Relaxed crystal structures

PrGa (Cmcm), relaxed in r2SCAN:
{"group": "Cmcm", "cell": {"a": 4.514, "b": 11.355, "c": 4.209}, "sites": [["Pr", "4c", 0, 0.1401, 0.25], ["Ga", "4c", 0, 0.4314, 0.25]]}

BaSi (Cmcm), relaxed in r2SCAN:
{"group": "Cmcm", "cell": {"a": 5.061, "b": 12.057, "c": 4.142}, "sites": [["Ba", "4c", 0, 0.1393, 0.25], ["Si", "4c", 0, 0.4425, 0.25]]}

CsSi (Cmcm), relaxed in r2SCAN:
{"group": "Cmcm", "cell": {"a": 5.695, "b": 13.697, "c": 3.927}, "sites": [["Cs", "4c", 0, 0.1521, 0.25], ["Si", "4c", 0, 0.4534, 0.25]]}

BaGe (Cmcm), relaxed in r2SCAN:
{"group": "Cmcm", "cell": {"a": 5.074, "b": 12.071, "c": 4.324}, "sites": [["Ba", "4c", 0, 0.1365, 0.25], ["Ge", "4c", 0, 0.4363, 0.25]]}

RaGe (Cmcm), relaxed in r2SCAN:
{"group": "Cmcm", "cell": {"a": 5.193, "b": 12.488, "c": 4.424}, "sites": [["Ra", "4c", 0, 0.1381, 0.25], ["Ge", "4c", 0, 0.4387, 0.25]]}

SrB (Cmcm), relaxed in r2SCAN:
{"group": "Cmcm", "cell": {"a": 3.954, "b": 14.967, "c": 3.236}, "sites": [["Sr", "4c", 0, 0.1243, 0.25], ["B", "4c", 0, 0.4897, 0.25]]}
